Relaxed point defects in Ti4TaN4 (I4/m)

Each is one defect in a periodic cell, named by the atoms that it adds and removes. Nearby atoms may have rearranged, and its site needn't be the most stable one. Unless it was free, the lattice is the bulk crystal's, which may come from another functional.

One Ta vacancy (N32Ta7Ti32), relaxed in r2SCAN:
71
Lattice="-6.6822 6.6822 0 -6.6822 -6.6822 0 6.6822 0 8.5659" pbc="T T T"
N -7.372 -4.63 0
Ti -5.429 -4.095 0
Ti -7.977 -2.596 0
N -6.023 -2.038 0
Ti -10.777 -1.253 0
Ti -4.086 -1.295 0
N -8.721 -0.659 0
N -2.052 -0.69 0
Ta -6.682 0 0
N -11.312 0.69 0
N -4.644 0.659 0
Ti -9.278 1.295 0
Ti -2.587 1.253 0
N -7.341 2.038 0
Ti -5.387 2.596 0
Ti -7.935 4.095 0
N -5.992 4.63 0
Ti -4.602 -5.993 2.08
N -5.368 -4.028 2.121
Ta -3.341 -3.341 2.139
N -8 -2.659 2.149
N -1.314 -2.654 2.121
N -4.024 -1.318 2.149
Ti -2.08 -0.69 2.08
N -9.341 1.318 2.149
N -2.654 1.314 2.121
Ti -0.69 2.08 2.08
N -5.364 2.659 2.149
Ta -3.341 3.341 2.139
Ti -5.993 4.602 2.08
N -4.028 5.368 2.121
Ti -6.003 -2.055 2.15
Ti -8.737 -0.679 2.15
Ti -4.628 0.679 2.15
Ti -7.361 2.055 2.15
Ta 0 0 4.188
Ti -2.662 -5.384 4.292
Ti -5.384 -4.021 4.274
Ti -1.299 -2.662 4.274
N -6.007 -2.026 4.299
N 0.675 -2.026 4.266
Ti -4.021 -1.299 4.292
N -8.708 -0.675 4.299
N -2.026 -0.675 4.266
N -4.656 0.675 4.299
N 2.026 0.675 4.266
Ti -2.662 1.299 4.274
N -7.358 2.026 4.299
N -0.675 2.026 4.266
Ti -5.384 2.662 4.292
Ti -1.299 4.021 4.292
Ti -4.021 5.384 4.274
Ta -6.682 0 4.378
N -2.654 -5.368 6.445
Ta -3.341 -3.341 6.427
N -1.318 -2.659 6.417
Ti 0.679 -2.055 6.416
N -4.028 -1.314 6.445
N 2.659 -1.318 6.417
Ti -2.055 -0.679 6.416
Ti 2.055 0.679 6.416
N -2.659 1.318 6.417
Ti -0.679 2.055 6.416
N -5.368 2.654 6.445
N 1.318 2.659 6.417
Ta -3.341 3.341 6.427
N -1.314 4.028 6.445
Ti -0.69 -4.602 6.486
Ti -5.993 -2.08 6.486
Ti -4.602 0.69 6.486
Ti -2.08 5.993 6.486

One Ti vacancy (N32Ta8Ti31), relaxed in r2SCAN:
71
Lattice="-6.6822 6.6822 0 -6.6822 -6.6822 0 6.6822 0 8.5659" pbc="T T T"
Ta -6.64 -6.62 0
N -7.413 -4.688 0
Ti -7.895 -2.697 0
N -6.016 -1.956 0
Ti -10.672 -1.357 0
Ti -4.075 -1.277 0
N -8.699 -0.69 0
N -2.024 -0.656 0
Ta -6.705 0.048 0
N -11.316 0.603 0
N -4.678 0.681 0
Ti -9.368 1.25 0
Ti -2.691 1.283 0
N -7.379 2.05 0
Ti -5.401 2.669 0
Ti -8.002 4.028 0
N -6.011 4.678 0
Ti -4.646 -5.978 2.103
Ta -3.368 -3.347 2.128
N -7.986 -2.678 2.13
N -1.328 -2.662 2.142
Ti -5.984 -2.111 2.105
N -4.023 -1.321 2.129
Ti -8.736 -0.686 2.14
Ti -2.055 -0.673 2.132
Ti -4.643 0.677 2.14
N -9.358 1.318 2.128
N -2.662 1.312 2.138
Ti -7.377 2.049 2.141
Ti -0.646 2.048 2.095
N -5.37 2.669 2.132
Ta -3.33 3.33 2.143
Ti -6 4.641 2.129
N -4.017 5.363 2.142
N -5.341 -4.021 2.195
Ti -5.387 2.659 4.246
Ti -2.671 -5.39 4.283
Ti -5.387 -4.023 4.32
Ti -1.283 -2.669 4.289
N -6.006 -2.023 4.28
N 0.676 -2.023 4.286
Ti -4.014 -1.301 4.281
N -8.702 -0.679 4.281
N -2.02 -0.679 4.284
Ta -6.68 0.002 4.286
Ta 0.002 0.002 4.28
N -4.659 0.673 4.284
N 2.023 0.673 4.282
Ti -2.671 1.292 4.283
N -7.355 2.022 4.287
N -0.673 2.022 4.279
Ti -1.283 4.013 4.277
Ti -4.014 5.381 4.285
N -2.662 -5.37 6.428
Ta -3.33 -3.352 6.423
N -1.304 -2.678 6.436
Ti -6 -2.041 6.437
N -4.017 -1.319 6.424
N 2.659 -1.321 6.437
Ti -2.054 -0.686 6.426
Ti 2.039 0.677 6.426
N -2.676 1.318 6.438
Ti -0.695 2.049 6.425
N -5.341 2.661 6.371
N 1.312 2.669 6.434
Ta -3.368 3.335 6.437
N -1.328 4.02 6.424
Ti -2.055 6.009 6.434
Ti -0.646 -4.635 6.471
Ti 0.698 -2.111 6.46
Ti -4.646 0.704 6.463

One N vacancy (N31Ta8Ti32), relaxed in r2SCAN:
71
Lattice="-6.6822 6.6822 0 -6.6822 -6.6822 0 6.6822 0 8.5659" pbc="T T T"
N -7.352 -4.66 0
Ti -5.351 -4.107 0
Ti -8.015 -2.665 0
Ti -10.707 -1.286 0
Ti -3.967 -1.28 0
N -8.696 -0.68 0
N -2.026 -0.664 0
Ta -6.686 0.029 0
N -11.34 0.664 0
N -4.658 0.678 0
Ti -9.328 1.283 0
Ti -2.673 1.317 0
N -7.353 2.014 0
Ti -5.399 2.663 0
Ti -7.963 4.004 0
N -6.007 4.658 0
Ta -6.687 6.674 0
Ti -4.634 -6.007 2.147
N -5.364 -4.015 2.139
Ta -3.356 -3.337 2.094
N -7.992 -2.66 2.138
N -1.323 -2.668 2.145
N -4.02 -1.316 2.138
Ti -8.717 -0.692 2.133
Ti -2.065 -0.675 2.14
Ti -4.652 0.67 2.13
N -9.347 1.316 2.15
N -2.665 1.316 2.148
Ti -0.667 2.075 2.123
N -5.365 2.666 2.149
Ta -3.343 3.338 2.135
Ti -6.011 4.637 2.142
N -4.016 5.361 2.147
Ti -5.988 -2.036 2.176
Ti -7.362 2.038 2.154
Ti -2.666 -5.392 4.283
Ti -5.393 -4.022 4.277
Ti -1.301 -2.665 4.283
N -6.01 -2.031 4.279
N 0.672 -2.031 4.287
Ti -4.017 -1.292 4.276
N -8.708 -0.676 4.286
N -2.026 -0.676 4.28
Ta -6.682 0 4.278
Ta 0 0 4.288
N -4.655 0.677 4.283
N 2.027 0.677 4.283
Ti -2.666 1.29 4.283
N -7.363 2.023 4.291
N -0.681 2.023 4.275
Ti -5.393 2.661 4.289
Ti -1.301 4.017 4.283
Ti -4.017 5.39 4.29
N -2.665 -5.366 6.418
Ti -0.667 -4.607 6.443
Ta -3.343 -3.344 6.431
N -1.31 -2.66 6.428
Ti -6.011 -2.045 6.423
Ti 0.694 -2.036 6.39
N -4.016 -1.321 6.418
N 2.663 -1.316 6.428
Ti -2.035 -0.692 6.433
Ti -4.634 0.675 6.419
Ti 2.03 0.67 6.436
N -2.665 1.316 6.416
Ti -0.68 2.038 6.412
N -5.364 2.667 6.427
N 1.317 2.666 6.417
N -1.323 4.014 6.421
Ti -2.065 6.007 6.426
Ta -3.356 3.345 6.472
